Relaxed point defects in V8GaC4 (P63/mmc)

Each is one defect in a periodic cell, named by the atoms that it adds and removes. Nearby atoms may have rearranged, and its site needn't be the most stable one. Unless it was free, the lattice is the bulk crystal's, which may come from another functional.

One C vacancy (C71Ga18V144), relaxed in r2SCAN:
233
Lattice="-8.6504 0 0 4.3252 -7.4915 0 0 0 39.9001" pbc="T T T"
V -4.325 -5.822 1.108
V -1.44 -5.826 1.112
V 1.44 -5.826 1.112
V -5.764 -3.328 1.115
V -2.886 -3.328 1.115
V 0 -3.332 1.112
V -7.205 -0.835 1.108
V -4.325 -0.835 1.115
V -1.446 -0.835 1.108
C 0 0 2.238
C -2.884 -4.995 2.253
C 0 -4.994 2.259
C 2.884 -4.995 2.253
C -4.325 -2.497 2.258
C -1.442 -2.497 2.253
C 1.442 -2.497 2.253
C -5.767 0 2.253
C -2.883 0 2.253
V -2.894 -6.665 3.389
V 0 -6.665 3.392
V 2.894 -6.665 3.389
V -4.325 -4.169 3.412
V -1.446 -4.159 3.392
V 1.446 -4.159 3.392
V -5.773 -1.661 3.412
V -2.877 -1.661 3.412
V 0 -1.653 3.389
V -4.325 -5.761 5.549
V -7.152 -0.865 5.549
V -1.499 -0.865 5.549
V -1.457 -5.835 5.624
V 1.457 -5.835 5.624
V -5.765 -3.329 5.632
V -2.885 -3.329 5.632
V 0 -3.312 5.624
V -4.325 -0.834 5.632
C -5.756 -5.01 6.738
C -2.895 -5.01 6.738
C 0 -4.994 6.735
C -7.217 -2.48 6.738
C -1.433 -2.48 6.738
C -5.786 -0.002 6.738
C -2.864 -0.002 6.738
C -4.325 -2.497 6.762
V -2.91 -6.674 7.874
V 0 -6.661 7.866
V 2.91 -6.674 7.874
V -4.325 -4.183 7.864
V -1.443 -4.161 7.866
V 1.443 -4.161 7.866
V -5.785 -1.654 7.864
V -2.865 -1.654 7.864
V 0 -1.634 7.874
Ga -4.325 -5.831 9.98
Ga -1.457 -5.836 9.963
Ga 1.457 -5.836 9.963
Ga -5.766 -3.329 9.967
Ga -2.885 -3.329 9.967
Ga 0 -3.312 9.963
Ga -7.213 -0.83 9.98
Ga -4.325 -0.834 9.967
Ga -1.438 -0.83 9.98
V -2.882 -6.658 12.075
V 0 -6.66 12.068
V 2.882 -6.658 12.075
V -4.325 -4.159 12.072
V -1.442 -4.162 12.068
V 1.442 -4.162 12.068
V -5.764 -1.666 12.072
V -2.886 -1.666 12.072
V 0 -1.667 12.075
C -2.883 -4.993 13.205
C 0 -4.994 13.201
C 2.883 -4.993 13.205
C -4.325 -2.497 13.208
C -1.442 -2.498 13.205
C 1.442 -2.498 13.205
C -5.766 0 13.205
C -2.885 0 13.205
C 0 0 13.206
V -4.325 -5.826 14.333
V -1.441 -5.826 14.332
V 1.441 -5.826 14.332
V -5.767 -3.33 14.333
V -2.883 -3.33 14.333
V 0 -3.331 14.332
V -7.208 -0.833 14.333
V -4.325 -0.832 14.333
V -1.442 -0.833 14.333
V -2.883 -6.659 16.559
V 0 -6.659 16.559
V 2.883 -6.659 16.559
V -4.325 -4.162 16.559
V -1.442 -4.162 16.559
V 1.442 -4.162 16.559
V -5.767 -1.665 16.559
V -2.884 -1.665 16.559
V 0 -1.665 16.559
C -2.883 -4.994 17.7
C 0 -4.994 17.7
C 2.883 -4.994 17.7
C -4.325 -2.497 17.7
C -1.442 -2.497 17.7
C 1.442 -2.497 17.7
C -5.767 0 17.7
C -2.883 0 17.7
C 0 0 17.699
V -4.325 -5.827 18.841
V -1.442 -5.827 18.842
V 1.442 -5.827 18.842
V -5.767 -3.33 18.842
V -2.883 -3.33 18.842
V 0 -3.329 18.842
V -7.209 -0.832 18.841
V -4.325 -0.832 18.842
V -1.442 -0.832 18.841
V -2.883 -6.659 21.058
V 0 -6.659 21.058
V 2.883 -6.659 21.058
V -4.325 -4.162 21.058
V -1.442 -4.162 21.058
V 1.442 -4.162 21.058
V -5.767 -1.665 21.058
V -2.883 -1.665 21.058
V 0 -1.665 21.058
C -2.883 -4.994 22.2
C 0 -4.994 22.2
C 2.883 -4.994 22.2
C -4.325 -2.497 22.2
C -1.442 -2.497 22.2
C 1.442 -2.497 22.2
C -5.767 0 22.2
C -2.883 0 22.2
C 0 0 22.2
V -4.325 -5.827 23.341
V -1.442 -5.827 23.341
V 1.442 -5.827 23.341
V -5.767 -3.33 23.341
V -2.883 -3.33 23.341
V 0 -3.33 23.341
V -7.209 -0.832 23.341
V -4.325 -0.832 23.341
V -1.442 -0.832 23.341
V -2.883 -6.659 25.567
V 0 -6.659 25.567
V 2.883 -6.659 25.567
V -4.325 -4.162 25.567
V -1.442 -4.162 25.567
V 1.442 -4.162 25.567
V -5.767 -1.665 25.567
V -2.883 -1.665 25.567
V 0 -1.665 25.567
C -2.883 -4.994 26.694
C 0 -4.994 26.694
C 2.883 -4.994 26.694
C -4.325 -2.497 26.694
C -1.442 -2.497 26.694
C 1.442 -2.497 26.694
C -5.767 0 26.694
C -2.883 0 26.694
C 0 0 26.694
V -4.325 -5.827 27.827
V -1.442 -5.827 27.827
V 1.442 -5.827 27.827
V -5.767 -3.33 27.827
V -2.883 -3.33 27.827
V 0 -3.33 27.827
V -7.209 -0.832 27.827
V -4.325 -0.832 27.827
V -1.442 -0.832 27.827
Ga -2.884 -6.659 29.927
Ga 0 -6.659 29.928
Ga 2.884 -6.659 29.927
Ga -4.325 -4.162 29.928
Ga -1.442 -4.162 29.928
Ga 1.442 -4.162 29.928
Ga -5.767 -1.665 29.928
Ga -2.883 -1.665 29.928
Ga 0 -1.665 29.927
V -4.325 -5.827 32.028
V -1.442 -5.827 32.028
V 1.442 -5.827 32.028
V -5.767 -3.33 32.028
V -2.883 -3.33 32.028
V 0 -3.329 32.028
V -7.209 -0.832 32.028
V -4.325 -0.832 32.028
V -1.442 -0.832 32.028
C -2.883 -4.994 33.161
C 0 -4.994 33.161
C 2.883 -4.994 33.161
C -4.325 -2.497 33.161
C -1.442 -2.497 33.161
C 1.442 -2.497 33.161
C -5.767 0 33.161
C -2.883 0 33.161
C 0 0 33.162
V -2.883 -6.659 34.289
V 0 -6.659 34.288
V 2.883 -6.659 34.289
V -4.325 -4.162 34.288
V -1.442 -4.162 34.288
V 1.442 -4.162 34.288
V -5.767 -1.665 34.288
V -2.884 -1.665 34.288
V 0 -1.665 34.289
V -4.325 -5.826 36.514
V -1.441 -5.826 36.514
V 1.441 -5.826 36.514
V -5.767 -3.33 36.514
V -2.883 -3.33 36.514
V 0 -3.33 36.514
V -7.208 -0.833 36.514
V -4.325 -0.832 36.514
V -1.442 -0.833 36.514
C -2.883 -4.994 37.655
C 0 -4.994 37.657
C 2.883 -4.994 37.655
C -4.325 -2.497 37.654
C -1.442 -2.498 37.655
C 1.442 -2.498 37.655
C -5.767 0 37.655
C -2.884 0 37.655
C 0 0 37.653
V -2.883 -6.659 38.795
V 0 -6.661 38.799
V 2.883 -6.659 38.795
V -4.325 -4.16 38.797
V -1.443 -4.161 38.799
V 1.443 -4.161 38.799
V -5.765 -1.666 38.797
V -2.885 -1.666 38.797
V 0 -1.665 38.795
